Relaxed surfaces of Cu2BrI (P4/nmm)

Miller indices refer to the conventional cell with roughly a = 4.0 Å, c = 11.5 Å. A slab's termination, or an adsorbate's site, needn't be the most stable one. Unless it was free, the lattice is the bulk crystal's, which may come from another functional.

A (001) slab (2 Br, 4 Cu and 2 I atoms), relaxed in r2SCAN+rVV10:
8
Lattice="4.0082 0 0 0 4.0082 0 0 0 22.8988" pbc="T T F"
I 0 2.004 6.98
Cu 0 0 8.685
Cu 2.004 2.004 8.685
Br 2.004 0 10.201
Br 0 2.004 12.698
Cu 0 0 14.214
Cu 2.004 2.004 14.214
I 2.004 0 15.919

A (101) slab (8 Br, 16 Cu and 8 I atoms), relaxed in r2SCAN+rVV10:
32
Lattice="4.0082 0 0 0 12.0178 0 0 0 29.2537" pbc="T T F"
Br 0 8.84 7.471
Cu 2.004 7.654 7.942
I 2.004 5.09 7.978
Cu 0 6.602 8.946
I 0 1.7 9.02
Cu 2.004 0.341 9.624
Br 2.004 10.099 10.339
Cu 2.004 6.108 10.382
Cu 0 11.679 10.908
Br 0 7.286 11.35
I 2.004 3.906 11.971
Cu 2.004 11.231 12.483
Cu 0 5.265 12.94
I 0 0.675 13.293
Br 2.004 9.167 14.059
Cu 2.004 4.81 14.441
Cu 0 10.537 14.812
Br 0 6.179 15.195
I 2.004 2.653 15.961
Cu 2.004 10.081 16.313
Cu 0 4.115 16.771
I 0 11.441 17.282
Br 2.004 8.06 17.904
Cu 2.004 3.667 18.345
Br 0 5.248 18.915
Cu 0 9.239 18.871
Cu 0 2.987 19.63
I 2.004 1.629 20.234
Cu 2.004 8.745 20.308
Cu 0 7.692 21.312
I 0 10.256 21.276
Br 2.004 6.507 21.782

A (102) slab (8 Br, 16 Cu and 8 I atoms), relaxed in r2SCAN+rVV10 with the first 16 atoms held:
32
Lattice="4.0082 0 0 0 13.8789 0 0 0 25.976" pbc="T T F"
Cu 2.004 12.546 10.412
Cu 2.004 5.952 10.656
Br 2.004 10.168 11.185
I 2.004 3.416 11.317
I 0 0.045 11.387
Br 0 7.172 11.519
Cu 0 11.388 12.048
Cu 0 4.794 12.292
Cu 2.004 10.231 13.684
Cu 2.004 3.636 13.928
Br 2.004 7.853 14.457
I 2.004 1.101 14.589
I 0 11.609 14.659
Br 0 4.857 14.791
Cu 0 9.073 15.32
Cu 0 2.479 15.564
I 0 2.111 7.65
Cu 2.004 0.656 7.888
I 2.004 5.481 7.919
Br 2.004 12.156 7.917
Br 0 9.223 8.135
Cu 2.004 7.987 8.336
Cu 0 13.426 8.861
Cu 0 6.689 9.113
Cu 2.004 8.336 16.863
Cu 2.004 1.598 17.115
Cu 0 7.038 17.64
Br 2.004 5.802 17.841
Cu 0 0.49 18.088
Br 0 2.869 18.059
I 0 9.544 18.057
I 2.004 12.914 18.326

A (100) slab (6 Br, 12 Cu and 6 I atoms), relaxed in r2SCAN+rVV10 with the first 8 atoms held:
24
Lattice="4.0082 0 0 0 11.3297 0 0 0 24.3004" pbc="T T F"
Cu 2.004 2.621 11.148
I 0 4.309 11.148
Cu 2.004 8.709 11.148
Br 0 10.203 11.148
Br 2.004 1.126 13.152
Cu 0 2.621 13.152
I 2.004 7.02 13.152
Cu 0 8.709 13.152
I 0 4.022 6.75
Br 0 10.16 6.985
Cu 2.004 2.903 7.719
Cu 2.004 9.214 7.815
I 2.004 6.981 9.04
Br 2.004 1.059 9.223
Cu 0 2.67 9.173
Cu 0 8.674 9.248
Cu 2.004 2.656 15.053
Cu 2.004 8.66 15.127
Br 0 10.271 15.077
I 0 4.349 15.26
Cu 0 2.116 16.486
Cu 0 8.427 16.581
Br 2.004 1.169 17.315
I 2.004 7.308 17.551

A (001) slab (4 Br, 8 Cu and 4 I atoms), relaxed in r2SCAN+rVV10 with the first 8 atoms held:
16
Lattice="4.0082 0 0 0 4.0082 0 0 0 34.2285" pbc="T T F"
Br 0 2.004 12.576
Cu 0 0 14.07
Cu 2.004 2.004 14.07
I 2.004 0 15.759
I 0 2.004 18.47
Cu 0 0 20.158
Cu 2.004 2.004 20.158
Br 2.004 0 21.653
I 0 2.004 6.897
Cu 0 0 8.604
Cu 2.004 2.004 8.604
Br 2.004 0 10.117
Br 0 2.004 24.111
Cu 0 0 25.624
Cu 2.004 2.004 25.624
I 2.004 0 27.331
